Relaxed surfaces of Mn3P2O8 (P21/c)

Miller indices refer to the conventional cell with roughly a = 6.2 Å, b = 4.8 Å, c = 10.6 Å, beta = 90.7°. A slab's termination, or an adsorbate's site, needn't be the most stable one. Unless it was free, the lattice is the bulk crystal's, which may come from another functional.

A (100) slab (12 Mn, 32 O and 8 P atoms), relaxed in r2SCAN:
52
Lattice="4.8781 0 0 0 10.5382 0 0 0 25.7105" pbc="T T F"
O 3.254 2.071 7.205
O 4.065 7.34 7.205
Mn 4.812 2.978 8.247
O 4.128 4.939 8.166
Mn 2.507 8.247 8.247
O 3.19 10.208 8.166
P 2.715 1.141 8.269
P 4.603 6.41 8.269
O 1.181 1.207 8.404
O 1.26 6.476 8.404
O 3.445 1.647 9.604
O 3.874 6.916 9.604
Mn 2.48 5.265 9.737
Mn 4.838 10.534 9.737
O 1.086 3.585 9.975
O 1.354 8.854 9.975
O 3.723 4.125 11.104
O 3.595 9.394 11.104
P 0.369 4.198 11.24
P 2.071 9.467 11.24
O 1.533 0.366 11.314
O 0.907 5.636 11.314
Mn 2.514 2.253 11.429
Mn 4.804 7.522 11.429
O 0.878 3.326 12.401
O 1.562 8.595 12.401
O 3.316 1.869 13.31
O 4 7.138 13.309
Mn 0.075 2.941 14.281
Mn 2.364 8.21 14.282
O 3.971 4.828 14.396
O 3.345 10.097 14.397
P 2.807 0.996 14.47
P 4.509 6.265 14.47
O 1.283 1.069 14.607
O 1.155 6.338 14.606
O 3.524 1.609 15.736
O 3.792 6.878 15.735
Mn 2.398 5.198 15.973
Mn 0.04 10.467 15.973
O 1.004 3.547 16.107
O 1.433 8.816 16.107
O 3.619 3.987 17.307
O 3.697 9.256 17.307
P 0.275 4.053 17.441
P 2.163 9.322 17.442
O 1.688 0.255 17.544
Mn 2.371 2.217 17.463
O 0.75 5.524 17.544
Mn 0.066 7.486 17.463
O 0.813 3.124 18.505
O 1.624 8.392 18.505
